Relaxed surfaces of CuGaSe2 (I-42d)

Miller indices refer to the conventional cell with roughly a = 5.6 Å, c = 11.0 Å. A slab's termination, or an adsorbate's site, needn't be the most stable one. Unless it was free, the lattice is the bulk crystal's, which may come from another functional.

A (215) slab (14 Cu, 14 Ga and 28 Se atoms), relaxed in r2SCAN+rVV10 with the first 21 atoms held:
56
Lattice="10.4127 0 0 -2.9311 9.9916 0 0 0 25.509" pbc="T T F"
Se 5.154 4.731 10.8
Cu 2.931 5.602 10.993
Se 7.393 1.508 11.193
Ga 5.145 2.385 11.407
Se 6.663 8.252 11.599
Ga 4.427 9.16 11.82
Se 8.851 5.041 12.034
Cu 6.641 5.943 12.234
Se 0.665 1.854 12.455
Cu 8.855 2.726 12.648
Se -0.027 8.623 12.847
Ga -2.275 9.5 13.061
Se 2.174 5.376 13.254
Ga -0.061 6.284 13.475
Se 4.362 2.165 13.689
Cu 2.152 3.067 13.889
Se 3.658 8.97 14.109
Cu 1.435 9.841 14.302
Se 5.897 5.747 14.502
Ga 3.649 6.624 14.716
Se 8.098 2.5 14.909
Se 4.688 3.791 6.732
Se 6.561 0.572 7.323
Se 6.008 7.305 7.809
Cu 2.884 4.005 8.035
Cu 4.701 1.885 8.072
Se 8.162 4.01 8.247
Ga 5.928 4.92 8.446
Ga 4.131 8.59 8.423
Se -0.045 0.836 8.558
Cu 8.117 1.608 8.806
Se -0.761 7.65 8.953
Cu 7.476 8.564 9.294
Se 1.356 4.389 9.662
Ga -0.935 5.408 9.657
Se 3.613 1.109 10.002
Ga 1.277 1.985 10.104
Se 2.901 7.925 10.392
Cu 0.608 8.73 10.515
Ga 5.849 3.441 15.136
Se 7.387 9.253 15.333
Cu 8.109 0.14 15.621
Ga -0.552 3.802 15.804
Se -0.888 6.142 15.792
Se 1.422 2.673 16.214
Cu 7.105 7.024 16.17
Cu 0.972 7.37 16.573
Se 0.517 9.627 16.568
Cu 3.201 3.965 16.929
Se 3 6.334 17.049
Ga 5.347 0.752 17.252
Se 5.319 3.132 17.471
Ga 0.876 0.251 17.588
Ga 4.927 7.656 17.755
Se 7.467 0.012 17.976
Se 6.849 6.749 18.494

A (111) slab (12 Cu, 12 Ga and 24 Se atoms), relaxed in r2SCAN+rVV10 with the first 20 atoms held:
48
Lattice="7.8945 0 0 -3.9472 11.7331 0 0 0 24.8426" pbc="T T F"
Cu 0 6.531 10.338
Ga 3.947 6.531 10.338
Se -0.017 1.959 10.819
Se 3.964 1.97 10.787
Ga 1.974 3.265 11.268
Cu 5.921 3.265 11.268
Se -1.99 10.438 11.716
Se 1.99 10.427 11.748
Cu 0 0 12.197
Ga 3.947 0 12.197
Se 0.017 7.173 12.646
Se 3.931 7.162 12.677
Ga -1.974 8.468 13.126
Cu 1.974 8.468 13.126
Se 1.99 3.896 13.607
Se 5.904 3.908 13.575
Ga 0 5.203 14.055
Cu 3.947 5.203 14.055
Se 0.017 0.642 14.504
Se 3.931 0.631 14.536
Se 3.896 3.115 6.88
Se -0.005 3.055 7.076
Ga 5.815 3.802 7.953
Cu 2.011 3.903 7.957
Se -1.857 11.584 7.991
Se 1.994 11.639 7.995
Cu 3.966 1.258 8.418
Ga 0.112 1.055 8.504
Se 0.021 8.367 8.82
Se 3.972 8.43 8.893
Cu -1.881 9.665 9.377
Ga 1.919 9.675 9.384
Se 1.944 5.236 9.875
Se 5.943 5.214 9.894
Ga 5.924 1.931 15.001
Cu 1.997 2.042 15.207
Cu 0.031 10.184 15.321
Ga 3.749 10.179 15.309
Se -2.032 9.03 15.526
Se 1.884 8.848 15.577
Cu -2.18 6.739 16.188
Se -0.072 5.799 16.374
Se 3.656 5.763 16.42
Ga 3.725 3.514 17.081
Cu -0.012 3.569 17.078
Se 5.827 2.374 17.345
Se 1.844 2.257 17.581
Ga 1.787 7.126 17.799
